Relaxed structures from a DFT study of Si on Zr's site next to interstitial H in ZrO2 (P21/c)

They can include metastable forms and reference structures, such as a clean host or a free molecule. Learned potentials proposed many of the starting structures, and made any amorphous part.

A periodic cell (HO96SiZr47, charge +1), relaxed in HSE06:
145
Lattice="-4.2653 -10.3944 -5.2491 4.2653 -10.3944 5.2491 -11.1837 5.1972 5.2491" pbc="T T T"
Zr -3.374 -10.159 -3.739
O -4.936 -9.058 -2.752
O -4.653 -11.734 -2.559
O -4.479 -6.526 -2.501
O -2.603 -14.682 -1.849
O -2.629 -9.514 -1.842
O -7.492 -9.189 -1.769
O -2.593 -4.303 -1.837
Zr -6.051 -5.404 -1.512
Zr -6.002 -10.62 -1.443
Zr -3.817 -13.227 -1.107
Zr -3.799 -8.013 -1.095
Zr -8.968 -7.904 -1.004
O -2.138 -12.083 -0.785
O -7.279 -12.033 -0.777
O -12.416 -6.872 -0.766
O -2.1 -6.902 -0.803
O -2.117 -17.286 -0.732
O -7.308 -6.763 -0.669
O -10.504 -9.112 -0.2
O -0.223 -9.123 -0.151
O -0.246 -19.507 -0.114
O -5.387 -14.304 -0.133
O -0.226 -14.326 -0.135
O -5.361 -9.141 -0.092
O -10.512 -3.927 -0.131
O -5.359 -3.941 -0.135
O -0.266 -3.889 -0.105
O -4.91 -11.664 0.117
O -10.086 -6.455 0.138
O -4.918 -6.481 0.125
H -4.157 -1.087 0.732
O -3.044 -13.915 0.756
O -8.187 -8.698 0.804
O -3.036 -8.696 0.78
O -13.344 -3.511 0.782
O -8.185 -3.515 0.788
O -3.067 -3.453 0.803
Zr -1.35 -2.418 1.041
Zr -1.308 -17.929 1.119
Zr -6.498 -12.778 1.11
Zr -1.353 -12.766 1.096
Zr -11.666 -7.578 1.105
Zr -6.485 -7.56 1.139
Zr -1.341 -7.577 1.085
Zr -11.629 -2.382 1.089
Zr -6.505 -2.389 1.158
Zr -4.247 -15.362 1.523
Zr 0.914 -15.368 1.515
Zr -9.396 -10.178 1.531
Zr -4.245 -10.17 1.539
Zr 0.904 -10.18 1.513
Zr -9.398 -4.97 1.54
Zr -4.253 -4.988 1.521
Zr 0.9 -4.986 1.531
O -2.554 -11.298 1.843
O -2.542 -6.092 1.832
O -2.949 -0.633 1.85
O -2.56 -16.506 1.882
O -7.695 -11.296 1.854
O -12.892 -6.135 1.856
O -7.73 -6.137 1.902
O -7.73 -0.92 1.86
Si -3.77 0.778 1.994
O -5.358 1.198 2.337
O -0.648 -9.072 2.434
O -5.812 -14.267 2.498
O -0.664 -14.262 2.484
O -10.971 -9.07 2.475
O -5.831 -9.066 2.521
O -5.83 -3.952 2.487
O -10.975 -3.871 2.493
O -0.665 -3.87 2.491
O -5.359 -11.732 2.747
O -10.538 -6.534 2.749
O -0.223 -6.541 2.742
O -10.506 -1.337 2.743
O -5.393 -16.973 2.753
O -10.524 -11.731 2.769
O -0.224 -11.732 2.75
O -5.358 -6.546 2.75
O -5.515 -1.496 2.838
O -8.636 -14.692 3.406
O -3.47 -14.653 3.389
O -8.643 -9.497 3.424
O -3.497 -9.483 3.389
O 1.657 -9.484 3.427
O -8.629 -4.273 3.408
O -3.478 -4.279 3.396
O -8.568 0.961 3.365
Zr -6.946 -15.806 3.704
Zr -12.096 -10.626 3.734
Zr -6.931 -10.612 3.732
Zr -1.787 -10.568 3.724
Zr -12.096 -5.42 3.724
Zr -6.936 -5.423 3.737
Zr -1.793 -5.408 3.721
Zr -6.926 -0.288 3.728
Zr -12.074 -0.227 3.712
Zr -9.84 -13.215 4.147
Zr 0.45 -13.239 4.1
Zr -9.844 -8.016 4.146
Zr 0.422 -8.019 4.117
Zr -9.844 -2.82 4.149
Zr -9.822 2.382 4.137
Zr -4.668 -13.198 4.159
Zr -4.692 -8.014 4.162
Zr -4.704 -2.84 4.155
O -8.139 -12.098 4.466
O -2.949 -12.07 4.504
O 2.13 -12.069 4.497
O -8.159 -6.882 4.497
O -3.008 -6.86 4.48
O -8.161 -1.664 4.506
O -1.204 -9.001 4.933
O -6.252 -9.123 5.146
O -6.261 -3.933 5.136
O -10.95 -11.656 5.384
O -5.802 -11.654 5.368
O -0.626 -11.723 5.375
O -10.978 -6.461 5.37
O -5.81 -6.469 5.373
O -0.654 -6.428 5.365
O -5.817 -1.262 5.419
O -10.96 -1.242 5.361
O -10.971 3.943 5.365
O -9.081 -8.695 6.042
O -3.878 -8.726 6.016
O -9.076 -3.512 6.03
O -3.917 -3.503 6.048
O -9.076 1.665 6.007
O 1.12 -8.624 6.126
Zr -2.169 -7.62 6.284
Zr -7.378 -7.575 6.357
Zr -7.376 -2.386 6.373
Zr -5.124 -10.166 6.777
Zr -5.115 -4.997 6.775
O -8.572 -11.298 7.086
O -8.59 -6.113 7.117
O -3.422 -6.123 7.082
O -8.604 -0.931 7.126
O -6.693 -9.068 7.772
O -6.702 -3.873 7.762
O -6.248 -6.534 7.996
Zr -7.823 -5.405 8.973

A periodic cell (HO96SiZr47, charge -1), relaxed in HSE06:
145
Lattice="-4.2653 -10.3944 -5.2491 4.2653 -10.3944 5.2491 -11.1837 5.1972 5.2491" pbc="T T T"
Zr -3.356 -10.18 -3.732
O -4.96 -9.078 -2.769
O -4.479 -11.725 -2.503
O -4.498 -6.555 -2.517
O -2.562 -14.644 -1.847
O -7.757 -9.495 -1.834
O -2.618 -9.467 -1.81
O -2.59 -4.295 -1.839
Zr -6.068 -10.641 -1.536
Zr -6.063 -5.413 -1.532
Zr -3.915 -8.046 -1.183
Zr -3.787 -13.22 -1.112
Zr -8.969 -8.018 -1.084
O -2.085 -17.281 -0.78
O -7.254 -12.107 -0.789
O -2.107 -12.083 -0.772
O -12.405 -6.899 -0.782
O -7.252 -6.912 -0.791
O -2.184 -6.834 -0.686
O -0.211 -19.52 -0.123
O -5.369 -14.336 -0.126
O -0.228 -14.342 -0.109
O -10.535 -9.138 -0.105
O -5.381 -9.143 -0.147
O -10.523 -3.932 -0.128
O -5.394 -3.921 -0.121
O -0.277 -3.875 -0.124
O -4.928 -11.66 0.124
O -10.081 -6.468 0.138
O -4.94 -6.445 0.109
O -3.057 -13.888 0.8
O -8.193 -8.701 0.791
O -3.167 -8.54 0.829
O -13.338 -3.508 0.784
O -8.203 -3.487 0.786
O -3.061 -3.5 0.789
Si -2.058 -7.338 0.883
Zr -1.357 -17.97 1.061
Zr -6.49 -12.78 1.094
Zr -1.334 -12.783 1.109
Zr -11.663 -7.588 1.11
Zr -6.499 -7.571 1.101
Zr -11.629 -2.383 1.088
Zr -6.504 -2.357 1.08
Zr -1.339 -2.379 1.096
H -0.768 -7.737 1.277
Zr -4.256 -15.376 1.53
Zr 0.913 -15.384 1.534
Zr -9.403 -10.18 1.532
Zr -4.26 -10.204 1.55
Zr 0.882 -10.137 1.528
Zr -9.408 -4.968 1.534
Zr 0.856 -5.041 1.513
Zr -4.312 -4.928 1.524
Zr -4.262 0.228 1.532
O -2.555 -16.497 1.839
O -7.688 -11.301 1.838
O -2.529 -11.241 1.806
O -12.85 -6.094 1.836
O -7.698 -6.099 1.83
O -2.586 -6.115 1.816
O -7.679 -0.866 1.81
O -2.56 -0.905 1.843
O -0.674 -14.305 2.504
O -5.818 -14.247 2.502
O -10.96 -9.055 2.512
O -5.823 -9.056 2.494
O -10.978 -3.861 2.477
O -5.841 -3.85 2.496
O -0.686 -3.852 2.498
O -5.823 1.343 2.534
O -0.224 -11.8 2.74
O -10.504 -11.723 2.749
O -5.346 -11.713 2.726
O -0.557 -9.221 2.7
O -5.372 -6.521 2.742
O -10.498 -1.344 2.66
O -5.365 -1.334 2.744
O -5.368 -16.922 2.774
O -10.515 -6.533 2.758
O -0.093 -6.38 2.924
O -8.625 -14.684 3.414
O -3.5 -14.711 3.423
O -8.632 -9.495 3.41
O -3.506 -9.511 3.424
O 1.783 -9.409 3.378
O -8.63 -4.296 3.393
O -3.489 -4.299 3.381
O -8.642 0.894 3.406
Zr -6.935 -15.812 3.736
Zr -12.091 -10.61 3.717
Zr -6.934 -10.605 3.719
Zr -1.744 -10.578 3.723
Zr -12.061 -5.423 3.743
Zr -6.958 -5.413 3.727
Zr -1.734 -5.429 3.741
Zr -12.009 -0.198 3.711
Zr -6.937 -0.227 3.731
Zr -9.841 -13.209 4.15
Zr -4.683 -13.204 4.149
Zr 0.468 -13.223 4.142
Zr 0.438 -8.015 4.126
Zr -4.693 -2.83 4.144
Zr -9.855 -8.02 4.164
Zr -4.685 -8.003 4.15
Zr -9.872 -2.803 4.177
Zr -9.84 2.373 4.167
O -2.978 -12.121 4.439
O -8.079 -1.738 4.431
O -8.14 -12.076 4.471
O 2.146 -12.071 4.468
O -8.142 -6.901 4.467
O -2.982 -6.894 4.456
O -11.262 -4.075 5.048
O -6.261 -9.129 5.124
O -6.248 -3.943 5.121
O -1.149 -9.114 5.192
O -10.771 -1.107 5.176
O -5.794 -11.654 5.334
O -10.938 -11.665 5.375
O -0.654 -11.642 5.367
O -10.949 -6.532 5.394
O -5.811 -6.464 5.372
O -0.681 -6.469 5.427
O -5.779 -1.266 5.376
O -10.952 3.944 5.375
O -9.056 -8.736 6.03
O -3.949 -8.67 6.042
O 1.22 -8.711 6.015
O -9.054 -3.481 6.035
O -3.919 -3.51 6.025
O -9.098 1.694 6.036
Zr -7.372 -2.379 6.344
Zr -7.38 -7.568 6.351
Zr -2.229 -7.581 6.368
Zr -5.13 -10.176 6.759
Zr -5.128 -4.982 6.775
O -8.587 -6.109 7.086
O -3.427 -6.089 7.098
O -8.561 -0.887 7.075
O -8.605 -11.355 7.151
O -6.672 -3.861 7.743
O -6.709 -9.076 7.758
O -6.241 -6.542 7.991
Zr -7.821 -5.408 8.959

A periodic cell (HO96SiZr47, charge +1), relaxed in DD-r2SCAN (20.6% exact exchange):
145
Lattice="-4.2734 -10.3983 -5.2344 4.2734 -10.3983 5.2344 -11.1317 5.1992 5.2344" pbc="T T T"
Zr -3.379 -10.167 -3.729
O -4.942 -9.058 -2.739
O -4.633 -11.732 -2.554
O -4.466 -6.529 -2.503
O -2.62 -14.709 -1.825
O -2.647 -9.541 -1.815
O -7.499 -9.226 -1.753
O -2.61 -4.328 -1.813
Zr -6.035 -5.399 -1.511
Zr -5.98 -10.617 -1.438
Zr -3.809 -13.224 -1.106
Zr -3.792 -8.007 -1.093
Zr -8.944 -7.902 -1.003
O -7.241 -12.056 -0.793
O -2.114 -12.11 -0.804
O -12.368 -6.892 -0.781
O -2.076 -6.928 -0.823
O -2.1 -17.311 -0.747
O -7.269 -6.791 -0.689
O -10.48 -9.112 -0.196
O -0.251 -19.514 -0.11
O -5.377 -14.31 -0.127
O -0.232 -14.331 -0.131
O -5.352 -9.141 -0.086
O -0.228 -9.125 -0.144
O -10.489 -3.927 -0.125
O -5.351 -3.939 -0.13
O -0.274 -3.891 -0.1
O -4.884 -11.664 0.112
O -4.893 -6.476 0.117
O -10.048 -6.449 0.132
H -4.133 -1.084 0.714
O -3.046 -13.898 0.772
O -8.175 -8.677 0.822
O -3.04 -8.672 0.798
O -13.32 -3.484 0.801
O -8.173 -3.491 0.805
O -3.075 -3.427 0.819
Zr -1.352 -2.409 1.046
Zr -1.298 -17.941 1.112
Zr -6.472 -12.785 1.108
Zr -1.34 -12.774 1.091
Zr -11.625 -7.583 1.101
Zr -6.457 -7.566 1.135
Zr -1.329 -7.582 1.081
Zr -11.59 -2.385 1.086
Zr -6.473 -2.392 1.149
Zr -4.23 -15.372 1.518
Zr 0.917 -15.378 1.507
Zr -9.363 -10.185 1.526
Zr -4.225 -10.176 1.536
Zr 0.908 -10.185 1.506
Zr -9.365 -4.972 1.536
Zr -4.234 -4.991 1.516
Zr 0.9 -4.988 1.525
O -7.647 -11.274 1.829
O -2.52 -11.277 1.816
O -12.829 -6.11 1.83
O -2.507 -6.066 1.804
O -7.677 -0.895 1.831
O -2.915 -0.627 1.825
O -2.531 -16.495 1.858
O -7.682 -6.113 1.875
Si -3.757 0.767 1.991
O -5.342 1.187 2.334
O -0.642 -9.071 2.434
O -5.791 -14.269 2.496
O -0.659 -14.265 2.48
O -10.937 -9.069 2.473
O -5.809 -9.063 2.52
O -10.94 -3.867 2.492
O -5.809 -3.948 2.485
O -0.662 -3.861 2.489
O -5.358 -16.983 2.739
O -5.324 -11.736 2.733
O -0.202 -11.737 2.733
O -10.487 -6.536 2.734
O -5.322 -6.546 2.735
O -0.204 -6.543 2.729
O -10.456 -1.334 2.729
O -10.474 -11.734 2.751
O -5.466 -1.493 2.814
O -8.614 -14.719 3.417
O -3.463 -14.681 3.398
O -8.621 -9.523 3.435
O -3.487 -9.507 3.4
O 1.653 -9.505 3.431
O -8.607 -4.295 3.418
O -3.468 -4.3 3.405
O -8.542 0.944 3.372
Zr -6.909 -15.804 3.695
Zr -12.045 -10.622 3.72
Zr -6.894 -10.609 3.722
Zr -1.762 -10.566 3.712
Zr -12.043 -5.414 3.712
Zr -6.898 -5.417 3.726
Zr -1.769 -5.403 3.71
Zr -6.876 -0.275 3.704
Zr -12.022 -0.217 3.703
Zr -9.795 -13.212 4.133
Zr -4.637 -13.196 4.146
Zr 0.464 -13.239 4.085
Zr -9.8 -8.011 4.133
Zr -4.661 -8.009 4.15
Zr 0.438 -8.018 4.107
Zr -9.797 -2.81 4.136
Zr -4.673 -2.832 4.141
Zr -9.781 2.389 4.127
O -8.08 -12.123 4.432
O -2.965 -6.88 4.448
O -2.905 -12.096 4.468
O 2.156 -12.091 4.463
O -8.098 -6.908 4.462
O -8.098 -1.68 4.469
O -1.184 -9.006 4.929
O -6.221 -9.126 5.137
O -6.228 -3.932 5.125
O -5.756 -11.654 5.347
O -0.596 -11.716 5.349
O -10.916 -6.459 5.346
O -0.622 -6.429 5.345
O -10.899 -1.237 5.339
O -10.915 3.949 5.347
O -10.891 -11.657 5.359
O -5.764 -6.466 5.353
O -5.766 -1.256 5.39
O -9.05 -8.67 6.046
O -3.858 -8.704 6.017
O -9.041 -3.486 6.03
O -9.042 1.691 6.01
O 1.129 -8.618 6.128
O -3.897 -3.479 6.05
Zr -7.329 -7.581 6.339
Zr -2.137 -7.627 6.269
Zr -7.327 -2.386 6.349
Zr -5.083 -10.173 6.758
Zr -5.074 -5 6.755
O -8.501 -11.274 7.044
O -3.368 -6.101 7.044
O -8.519 -6.088 7.074
O -8.536 -0.906 7.085
O -6.658 -3.868 7.743
O -6.65 -9.067 7.755
O -6.191 -6.536 7.969
Zr -7.764 -5.399 8.945

A periodic cell (HO96SiZr47, charge -1), relaxed in DD-r2SCAN (20.6% exact exchange):
145
Lattice="-4.2734 -10.3983 -5.2344 4.2734 -10.3983 5.2344 -11.1317 5.1992 5.2344" pbc="T T T"
Zr -3.363 -10.187 -3.722
O -4.963 -9.077 -2.754
O -4.467 -11.73 -2.502
O -4.487 -6.558 -2.515
O -2.575 -14.666 -1.822
O -7.759 -9.522 -1.807
O -2.63 -9.486 -1.788
O -2.606 -4.316 -1.814
Zr -6.055 -10.638 -1.531
Zr -6.051 -5.409 -1.526
Zr -3.908 -8.042 -1.178
Zr -3.783 -13.219 -1.108
Zr -8.949 -8.015 -1.081
O -2.068 -17.308 -0.797
O -7.218 -12.135 -0.807
O -2.09 -12.106 -0.787
O -12.354 -6.924 -0.8
O -7.214 -6.94 -0.811
O -2.166 -6.855 -0.691
O -0.218 -19.529 -0.117
O -5.362 -14.344 -0.119
O -0.235 -14.348 -0.102
O -10.512 -9.143 -0.099
O -5.37 -9.146 -0.139
O -10.5 -3.935 -0.122
O -5.386 -3.925 -0.114
O -0.282 -3.879 -0.119
O -4.906 -11.661 0.117
O -10.043 -6.468 0.132
O -4.916 -6.445 0.103
O -3.063 -13.868 0.82
O -8.183 -8.679 0.809
O -3.164 -8.523 0.846
O -13.312 -3.487 0.8
O -8.194 -3.462 0.804
O -3.063 -3.48 0.806
Si -2.045 -7.339 0.879
Zr -1.349 -17.981 1.058
Zr -6.465 -12.789 1.09
Zr -1.325 -12.791 1.107
Zr -11.623 -7.595 1.107
Zr -6.473 -7.578 1.098
Zr -11.59 -2.389 1.086
Zr -6.48 -2.363 1.078
Zr -1.33 -2.383 1.094
H -0.763 -7.736 1.269
Zr -4.24 -15.387 1.526
Zr 0.913 -15.393 1.53
Zr -9.371 -10.188 1.528
Zr -4.239 -10.21 1.542
Zr 0.879 -10.144 1.524
Zr -9.376 -4.973 1.53
Zr 0.861 -5.044 1.509
Zr -4.294 -4.935 1.521
Zr -4.246 0.223 1.528
O -2.524 -16.479 1.814
O -7.642 -11.281 1.811
O -2.498 -11.222 1.782
O -12.79 -6.074 1.811
O -7.65 -6.075 1.803
O -2.553 -6.099 1.792
O -2.529 -0.882 1.82
O -7.632 -0.842 1.783
O -0.67 -14.304 2.504
O -5.799 -14.25 2.501
O -10.925 -9.055 2.511
O -5.802 -9.057 2.492
O -10.945 -3.859 2.477
O -0.681 -3.851 2.498
O -5.82 -3.85 2.496
O -5.804 1.346 2.533
O -0.205 -11.801 2.727
O -10.456 -11.729 2.735
O -5.313 -11.72 2.712
O -0.555 -9.218 2.692
O -10.467 -6.535 2.744
O -5.338 -6.525 2.728
O -10.453 -1.346 2.651
O -5.333 -1.337 2.731
O -5.335 -16.93 2.76
O -0.076 -6.383 2.908
O -8.605 -14.712 3.423
O -3.496 -14.742 3.436
O -8.61 -9.521 3.418
O -3.5 -9.537 3.435
O 1.773 -9.435 3.389
O -8.607 -4.318 3.402
O -3.48 -4.321 3.389
O -8.619 0.873 3.414
Zr -6.899 -15.812 3.726
Zr -12.04 -10.608 3.708
Zr -6.897 -10.603 3.708
Zr -1.727 -10.577 3.714
Zr -12.012 -5.419 3.733
Zr -6.922 -5.408 3.716
Zr -1.716 -5.428 3.73
Zr -11.962 -0.192 3.703
Zr -6.903 -0.222 3.722
Zr -9.798 -13.209 4.138
Zr -4.655 -13.204 4.136
Zr 0.48 -13.22 4.131
Zr -4.658 -8.001 4.138
Zr 0.449 -8.012 4.113
Zr -4.665 -2.825 4.132
Zr -9.811 -8.017 4.152
Zr -9.832 -2.799 4.167
Zr -9.797 2.38 4.153
O -2.934 -12.151 4.405
O -8.083 -12.102 4.438
O 2.173 -12.096 4.438
O -8.085 -6.926 4.433
O -2.942 -6.918 4.425
O -8.026 -1.759 4.4
O -11.219 -4.077 5.04
O -6.231 -9.134 5.114
O -6.217 -3.945 5.113
O -1.133 -9.121 5.182
O -10.715 -1.103 5.161
O -5.75 -11.656 5.314
O -0.624 -11.645 5.348
O -5.766 -6.464 5.35
O -10.88 -11.666 5.354
O -10.89 -6.532 5.374
O -0.652 -6.47 5.406
O -5.736 -1.264 5.354
O -10.892 3.947 5.353
O -9.022 -8.719 6.03
O 1.222 -8.69 6.019
O -3.933 -8.648 6.044
O -9.022 -3.46 6.038
O -3.901 -3.488 6.027
O -9.063 1.717 6.036
Zr -7.333 -7.575 6.332
Zr -7.326 -2.384 6.326
Zr -2.198 -7.588 6.352
Zr -5.09 -10.184 6.739
Zr -5.089 -4.988 6.755
O -8.519 -6.09 7.047
O -8.492 -0.864 7.037
O -8.541 -11.34 7.115
O -3.372 -6.066 7.058
O -6.666 -9.075 7.74
O -6.631 -3.86 7.727
O -6.183 -6.545 7.963
Zr -7.761 -5.405 8.934

A periodic cell (HO96SiZr47, charge +1), relaxed in r2SCAN:
145
Lattice="-4.2817 -10.4501 -5.2588 4.2817 -10.4501 5.2588 -11.1779 5.2251 5.2588" pbc="T T T"
Zr -3.388 -10.212 -3.748
O -4.959 -9.102 -2.752
O -4.643 -11.791 -2.565
O -4.475 -6.562 -2.513
O -2.628 -14.787 -1.827
O -2.655 -9.592 -1.818
O -7.525 -9.281 -1.754
O -2.618 -4.353 -1.816
Zr -6.053 -5.431 -1.516
Zr -5.996 -10.676 -1.441
Zr -3.824 -13.294 -1.113
Zr -3.806 -8.052 -1.1
Zr -8.978 -7.947 -1.01
O -2.106 -17.401 -0.755
O -2.12 -12.174 -0.814
O -7.265 -12.12 -0.801
O -2.082 -6.966 -0.832
O -12.41 -6.931 -0.791
O -7.293 -6.831 -0.699
O -10.52 -9.16 -0.198
O -0.255 -19.612 -0.112
O -5.4 -14.382 -0.128
O -0.236 -14.403 -0.133
O -5.373 -9.188 -0.086
O -0.232 -9.171 -0.146
O -5.374 -3.96 -0.132
O -10.529 -3.948 -0.126
O -0.278 -3.91 -0.101
O -4.897 -11.722 0.116
O -10.08 -6.481 0.133
O -4.908 -6.507 0.119
H -4.144 -1.085 0.72
O -3.059 -13.962 0.782
O -8.207 -8.716 0.831
O -3.052 -8.711 0.808
O -13.369 -3.498 0.809
O -8.204 -3.503 0.814
O -3.087 -3.442 0.827
Zr -1.302 -18.026 1.119
Zr -6.494 -12.844 1.116
Zr -1.344 -12.833 1.097
Zr -11.666 -7.616 1.108
Zr -6.48 -7.599 1.143
Zr -1.333 -7.615 1.089
Zr -11.63 -2.392 1.093
Zr -1.358 -2.417 1.052
Zr -6.496 -2.399 1.156
Zr -4.249 -15.443 1.523
Zr 0.916 -15.449 1.512
Zr -9.4 -10.231 1.531
Zr -4.244 -10.221 1.542
Zr 0.907 -10.231 1.511
Zr -9.403 -4.992 1.54
Zr -4.253 -5.012 1.521
Zr 0.899 -5.007 1.53
O -7.676 -11.326 1.832
O -2.531 -11.329 1.82
O -12.875 -6.135 1.833
O -2.518 -6.093 1.807
O -7.705 -0.895 1.834
O -2.926 -0.631 1.826
O -2.54 -16.571 1.86
O -7.71 -6.138 1.877
Si -3.771 0.771 2.001
O -5.366 1.195 2.342
O -0.651 -9.116 2.444
O -5.819 -14.339 2.507
O -0.669 -14.335 2.49
O -10.982 -9.113 2.483
O -5.836 -9.107 2.532
O -5.836 -3.965 2.496
O -10.986 -3.885 2.502
O -0.672 -3.879 2.499
O -5.343 -11.795 2.748
O -0.203 -11.796 2.746
O -10.524 -6.569 2.747
O -5.341 -6.578 2.75
O -0.205 -6.577 2.743
O -10.493 -1.342 2.743
O -5.378 -17.068 2.752
O -10.511 -11.793 2.765
O -5.483 -1.498 2.827
O -8.649 -14.796 3.438
O -3.481 -14.759 3.42
O -3.505 -9.559 3.422
O -8.643 -4.321 3.44
O -3.485 -4.326 3.426
O -8.58 0.944 3.394
O -8.657 -9.574 3.457
O 1.653 -9.557 3.452
Zr -6.937 -15.887 3.714
Zr -12.091 -10.68 3.74
Zr -6.921 -10.666 3.741
Zr -1.771 -10.623 3.732
Zr -12.088 -5.445 3.732
Zr -6.926 -5.448 3.745
Zr -1.779 -5.435 3.73
Zr -6.905 -0.281 3.723
Zr -12.068 -0.222 3.722
Zr 0.457 -13.309 4.102
Zr -9.842 -8.056 4.15
Zr 0.433 -8.063 4.125
Zr -9.824 2.397 4.145
Zr -9.837 -13.283 4.151
Zr -4.662 -13.266 4.164
Zr -4.686 -8.053 4.167
Zr -4.696 -2.851 4.159
Zr -9.84 -2.829 4.154
O -8.113 -12.187 4.447
O -2.922 -12.159 4.484
O 2.158 -12.156 4.477
O -8.131 -6.947 4.476
O -2.981 -6.919 4.463
O -8.133 -1.693 4.485
O -1.197 -9.054 4.952
O -6.26 -3.952 5.148
O -6.253 -9.173 5.16
O -0.604 -11.775 5.374
O -10.933 -11.715 5.385
O -5.78 -11.711 5.374
O -10.958 -6.49 5.371
O -5.787 -6.498 5.379
O -0.629 -6.46 5.37
O -5.791 -1.262 5.416
O -10.941 -1.242 5.365
O -10.958 3.971 5.373
O -9.083 1.704 6.044
O -9.091 -8.709 6.08
O -3.88 -8.743 6.052
O -9.082 -3.498 6.063
O -3.92 -3.493 6.084
O 1.126 -8.656 6.159
Zr -2.15 -7.662 6.301
Zr -7.362 -7.613 6.371
Zr -7.359 -2.393 6.381
Zr -5.113 -10.219 6.787
Zr -5.102 -5.021 6.784
O -8.54 -11.326 7.072
O -8.557 -6.113 7.1
O -3.387 -6.127 7.071
O -8.574 -0.906 7.113
O -6.688 -9.111 7.79
O -6.695 -3.887 7.778
O -6.22 -6.569 8.007
Zr -7.801 -5.43 8.989

A periodic cell (HO96SiZr47, charge -1), relaxed in r2SCAN:
145
Lattice="-4.2817 -10.4501 -5.2588 4.2817 -10.4501 5.2588 -11.1779 5.2251 5.2588" pbc="T T T"
Zr -3.372 -10.233 -3.742
O -4.982 -9.123 -2.769
O -4.477 -11.789 -2.513
O -4.496 -6.591 -2.527
O -2.582 -14.744 -1.824
O -7.785 -9.574 -1.81
O -2.637 -9.536 -1.793
O -2.613 -4.341 -1.818
Zr -6.073 -10.696 -1.536
Zr -6.068 -5.441 -1.531
Zr -3.924 -8.088 -1.185
Zr -3.798 -13.29 -1.114
Zr -8.981 -8.06 -1.088
O -2.073 -17.399 -0.806
O -7.243 -12.199 -0.815
O -2.097 -12.17 -0.796
O -12.396 -6.962 -0.809
O -7.238 -6.978 -0.82
O -2.171 -6.893 -0.7
O -0.222 -19.627 -0.119
O -5.384 -14.417 -0.12
O -0.24 -14.419 -0.104
O -10.553 -9.19 -0.1
O -5.393 -9.193 -0.14
O -10.54 -3.955 -0.123
O -5.408 -3.944 -0.116
O -0.287 -3.9 -0.12
O -4.92 -11.718 0.118
O -10.075 -6.499 0.134
O -4.931 -6.475 0.104
O -3.076 -13.933 0.83
O -8.214 -8.718 0.818
O -13.361 -3.5 0.809
O -8.225 -3.476 0.813
O -3.076 -3.494 0.815
O -3.176 -8.565 0.854
Si -2.053 -7.373 0.882
Zr -1.353 -18.066 1.065
Zr -1.329 -12.85 1.115
Zr -6.488 -12.848 1.098
Zr -11.664 -7.628 1.114
Zr -6.496 -7.611 1.106
Zr -11.631 -2.396 1.092
Zr -6.502 -2.37 1.085
Zr -1.333 -2.391 1.101
H -0.765 -7.77 1.275
Zr -4.259 -15.458 1.532
Zr 0.913 -15.465 1.535
Zr -4.258 -10.257 1.548
Zr -9.409 -10.234 1.532
Zr 0.879 -10.191 1.529
Zr 0.86 -5.066 1.514
Zr -9.413 -4.993 1.535
Zr -4.313 -4.956 1.525
Zr -4.265 0.229 1.533
O -2.535 -16.557 1.817
O -7.671 -11.333 1.814
O -2.509 -11.274 1.786
O -12.838 -6.1 1.815
O -7.679 -6.102 1.806
O -2.563 -6.125 1.797
O -2.54 -0.883 1.823
O -7.662 -0.843 1.787
O -0.679 -14.374 2.515
O -5.827 -14.32 2.512
O -10.971 -9.099 2.521
O -5.829 -9.101 2.503
O -10.989 -3.877 2.488
O -5.848 -3.869 2.506
O -0.69 -3.87 2.509
O -5.831 1.353 2.543
O -0.205 -11.86 2.741
O -10.493 -11.789 2.748
O -5.332 -11.778 2.726
O -0.565 -9.262 2.7
O -5.357 -6.558 2.742
O -10.489 -1.353 2.665
O -5.351 -1.344 2.744
O -5.354 -17.015 2.774
O -10.504 -6.568 2.758
O -0.076 -6.417 2.921
O -8.641 -14.789 3.445
O -8.646 -9.572 3.44
O 1.773 -9.486 3.41
O -8.642 -4.342 3.423
O -3.496 -4.346 3.41
O -8.654 0.874 3.435
O -3.514 -14.82 3.458
O -3.517 -9.588 3.456
Zr -6.926 -15.895 3.745
Zr -12.085 -10.666 3.727
Zr -6.925 -10.66 3.727
Zr -1.735 -10.633 3.734
Zr -1.725 -5.46 3.749
Zr -6.95 -5.44 3.735
Zr -12.007 -0.198 3.721
Zr -6.93 -0.228 3.741
Zr -12.059 -5.451 3.752
Zr 0.475 -13.292 4.149
Zr 0.444 -8.055 4.131
Zr -4.689 -2.844 4.149
Zr -9.84 -13.279 4.154
Zr -4.678 -13.274 4.154
Zr -9.854 -8.061 4.169
Zr -4.681 -8.045 4.155
Zr -9.874 -2.818 4.183
Zr -9.839 2.386 4.171
O -2.949 -12.215 4.42
O -8.119 -6.963 4.449
O -2.957 -6.956 4.441
O -8.061 -1.77 4.416
O -8.116 -12.167 4.453
O 2.176 -12.16 4.454
O -6.263 -9.18 5.137
O -11.272 -4.094 5.064
O -6.249 -3.965 5.136
O -1.147 -9.166 5.204
O -10.756 -1.111 5.188
O -5.774 -11.713 5.34
O -10.922 -11.722 5.379
O -0.63 -11.701 5.373
O -10.933 -6.563 5.399
O -5.79 -6.495 5.376
O -0.657 -6.502 5.432
O -5.76 -1.269 5.379
O -10.935 3.967 5.38
O -9.062 -8.758 6.064
O -3.955 -8.688 6.078
O 1.218 -8.73 6.052
O -9.063 -3.474 6.071
O -3.924 -3.501 6.061
O -9.104 1.729 6.07
Zr -7.365 -7.608 6.364
Zr -2.212 -7.621 6.384
Zr -7.358 -2.391 6.357
Zr -5.119 -10.23 6.769
Zr -5.118 -5.009 6.785
O -8.579 -11.391 7.142
O -8.558 -6.117 7.075
O -3.393 -6.093 7.086
O -8.531 -0.865 7.065
O -6.703 -9.12 7.776
O -6.668 -3.878 7.761
O -6.212 -6.579 8.001
Zr -7.799 -5.437 8.978
